Relaxed surfaces of AlCuF6 (R-3)

Miller indices refer to the conventional cell with roughly a = 4.8 Å, c = 12.8 Å. A slab's termination, or an adsorbate's site, needn't be the most stable one. Unless it was free, the lattice is the bulk crystal's, which may come from another functional.

A (11-20) slab (5 Al, 5 Cu and 30 F atoms, net moment 6 μB), relaxed in r2SCAN:
40
Lattice="5.0825 0 0 0.5503 6.9688 0 0 0 25.5966" pbc="T T F"
F 2.529 3.873 6.462
F 4.32 6.429 7.056
F 2.598 1.634 7.433
Al 2.827 3.39 8.009
Cu 2.998 6.882 8.028
F 2.812 5.165 8.598
F 4.389 3.111 8.743
F 0.932 0.381 8.895
F 1.792 3.045 9.378
F 3.614 0.522 9.665
F 5.448 5.272 9.822
Al 5.066 0.018 10.437
Cu 5.345 3.492 10.39
F 0.233 1.728 11.021
F 3.755 3.889 11.299
F 2.085 6.53 11.255
F 1.289 3.918 11.912
F 4.709 6.519 11.942
F 2.706 1.789 12.222
Cu 2.541 0 12.798
Al 2.816 3.484 12.798
F 2.927 5.18 13.374
F 0.924 0.45 13.655
F 4.344 3.051 13.685
F 3.548 0.439 14.341
F 1.878 3.08 14.298
F 5.4 5.241 14.575
Cu 0.288 3.477 15.206
Al 0.567 6.951 15.159
F 0.184 1.697 15.775
F 2.019 6.447 15.932
F 3.841 3.924 16.219
F 4.701 6.587 16.702
F 1.244 3.858 16.854
F 2.821 1.804 16.999
Cu 2.635 0.087 17.569
Al 2.806 3.579 17.587
F 3.035 5.335 18.164
F 1.313 0.54 18.54
F 3.104 3.096 19.135

A (01-12) slab (3 Al, 3 Cu and 18 F atoms, net moment 6 μB), relaxed in r2SCAN:
24
Lattice="4.7995 0 0 0 5.0825 0 0 0 24.5112" pbc="T T F"
F 4.27 0.486 7.071
F 0.969 2.043 8.268
F 1.488 4.615 8.309
Al 4.795 0.542 8.693
Cu 2.377 3.094 8.869
F 3.356 1.546 9.2
F 3.936 4.089 9.159
F 0.589 0.682 10.443
F 1.72 3.237 10.601
F 3.853 2.396 11.799
F 3.279 4.879 11.803
Cu 0 0.826 12.256
Al 2.4 3.367 12.256
F 1.52 1.854 12.708
F 0.946 4.337 12.712
F 3.08 3.497 13.91
F 4.211 0.969 14.068
F 1.443 0.105 15.311
F 0.863 2.644 15.353
Cu 2.422 3.639 15.642
Al 0.005 1.109 15.819
F 3.311 2.119 16.203
F 3.831 4.691 16.243
F 0.529 1.165 17.44

A (01-15) slab (10 Al, 10 Cu and 60 F atoms, net moment 12 μB), relaxed in r2SCAN:
80
Lattice="8.4795 0 0 -2.7165 9.2065 0 0 0 25.0276" pbc="T T F"
F 1.754 3.009 6.445
F -0.501 6.144 7.347
F -0.789 8.648 7.444
F 4.537 1.837 7.683
F 3.234 6.719 7.719
F 0.386 1.593 7.947
Cu 0.423 7.397 8.023
Cu 1.371 3.119 8.088
F 2.657 4.323 8.303
F 1.501 8.709 8.565
F 6.747 3.822 8.652
F 5.393 8.484 8.786
Al 1.129 0.215 8.865
F 1.209 6.211 9.091
Al 4.417 1.245 9.244
F 2.505 1.309 9.157
Al 3.054 5.917 9.19
F 4.752 5.441 9.406
F 6.163 0.838 9.502
F 0.821 3.362 9.795
F -0.845 8.127 9.905
F 4.607 2.844 10.051
Cu 5.945 4.21 10.212
F 3.227 7.449 10.204
Cu 4.473 8.787 10.422
F 0.225 0.945 10.453
F -1.309 5.669 10.563
F 2.615 5.142 10.813
F 4.051 0.496 10.886
F 7.133 2.95 11.079
F 5.627 7.596 11.31
Al 0.364 2.642 11.395
Al -1.093 7.168 11.516
F 2.088 2.202 11.642
F 0.686 6.818 11.685
F 5.157 4.648 11.952
F 6.486 0.096 12.1
F 0.569 4.215 12.201
F -0.806 8.809 12.272
Cu 3.211 0.948 12.514
Cu 1.853 5.551 12.514
F 4.513 2.292 12.755
F 3.137 6.886 12.826
F -0.063 1.799 12.927
F -1.451 6.454 13.076
F 3.02 4.284 13.343
F 1.618 8.9 13.386
Al 4.8 3.934 13.511
Al 3.342 8.46 13.633
F 6.559 3.505 13.718
F 5.053 8.152 13.948
F 2.372 1.399 14.141
F 1.091 5.96 14.215
F 5.015 5.432 14.465
F 6.197 0.95 14.574
Cu 7.713 2.315 14.606
F 0.479 3.652 14.823
Cu 6.241 6.892 14.816
F -0.901 8.257 14.977
F 4.551 2.974 15.123
F 2.886 7.739 15.233
F 0.26 1.057 15.526
F -1.046 5.661 15.621
Al 2.005 0.65 15.784
Al 0.652 5.184 15.838
F 3.918 0.587 15.87
F 2.498 4.891 15.936
Al 5.294 1.68 16.163
F 6.793 2.618 16.241
F 5.439 7.279 16.376
F 2.205 2.392 16.463
F 1.049 6.779 16.725
Cu 2.336 7.983 16.94
Cu 3.283 3.705 17.005
F 6.036 0.302 17.08
F 1.885 0.058 17.345
F 0.472 4.382 17.309
F 4.495 2.454 17.583
F 4.207 4.957 17.68
F 1.952 8.093 18.582

A (10-14) slab (5 Al, 5 Cu and 30 F atoms, net moment 6 μB), relaxed in r2SCAN:
40
Lattice="4.7995 0 0 0 6.9905 0 0 0 26.2362" pbc="T T F"
F 3.96 1.075 6.672
F 1.239 4.7 6.967
F 4.224 6.045 8.02
Al 4.748 0.825 8.105
F 0.575 2.553 8.087
Cu 4.791 4.305 8.084
F 1.476 0.347 8.87
F 3.286 3.825 9.025
F 3.864 1.148 9.58
F 0.984 4.679 9.786
Cu 2.371 0.612 10.584
F 1.802 2.406 10.588
Al 2.409 4.134 10.611
F 3.042 5.846 10.612
F 0.851 0.095 11.546
F 3.895 3.604 11.489
F 3.311 0.915 12.199
F 1.571 4.407 12.205
Al 0 0.4 13.118
F 0.586 2.099 13.113
Cu 0 3.895 13.118
F 4.213 5.692 13.124
F 3.229 3.384 14.031
F 1.488 6.876 14.037
F 3.949 0.705 14.69
F 0.905 4.187 14.747
F 1.757 1.944 15.624
Al 2.39 3.657 15.625
F 2.998 5.385 15.648
Cu 2.428 0.188 15.652
F 3.816 3.111 16.451
F 0.935 6.643 16.656
F 1.514 3.966 17.211
F 3.323 0.454 17.366
F 4.224 5.237 18.149
Al 0.051 6.965 18.131
F 0.575 1.746 18.216
Cu 0.008 3.486 18.153
F 3.56 3.09 19.269
F 0.839 6.716 19.564

A (01-12) slab (5 Al, 5 Cu and 30 F atoms, net moment 10 μB), relaxed in r2SCAN with the first 14 atoms held:
40
Lattice="4.7995 0 0 0 5.0825 0 0 0 31.48" pbc="T T F"
F 1.527 1.844 12.69
F 0.929 4.325 12.689
F 4.202 0.967 14.039
F 2.997 3.5 13.957
F 1.471 0.143 15.307
F 0.873 2.623 15.306
Al 0 1.101 15.74
Cu 2.4 3.642 15.74
F 3.329 2.059 16.173
F 3.926 4.661 16.174
F 0.598 1.234 17.441
F 1.802 3.784 17.523
F 3.273 0.357 18.79
F 3.871 2.959 18.791
F 4.268 0.493 7.056
F 0.974 2.045 8.262
F 1.489 4.616 8.302
Al 4.796 0.545 8.675
Cu 2.379 3.097 8.868
F 3.937 4.094 9.148
F 3.363 1.551 9.198
F 0.593 0.684 10.429
F 1.734 3.237 10.603
F 3.862 2.407 11.812
F 3.275 4.88 11.809
Cu 0.003 0.824 12.229
Al 2.403 3.367 12.275
Al 2.396 3.917 19.205
Cu 4.797 1.378 19.251
F 1.525 2.404 19.671
F 0.938 4.877 19.668
F 3.066 4.046 20.877
F 4.207 1.518 21.051
F 1.437 0.65 22.282
F 0.862 3.19 22.332
Cu 2.42 4.187 22.612
Al 0.004 1.656 22.805
F 3.825 0.157 23.218
F 3.311 2.668 23.178
F 0.531 1.708 24.424
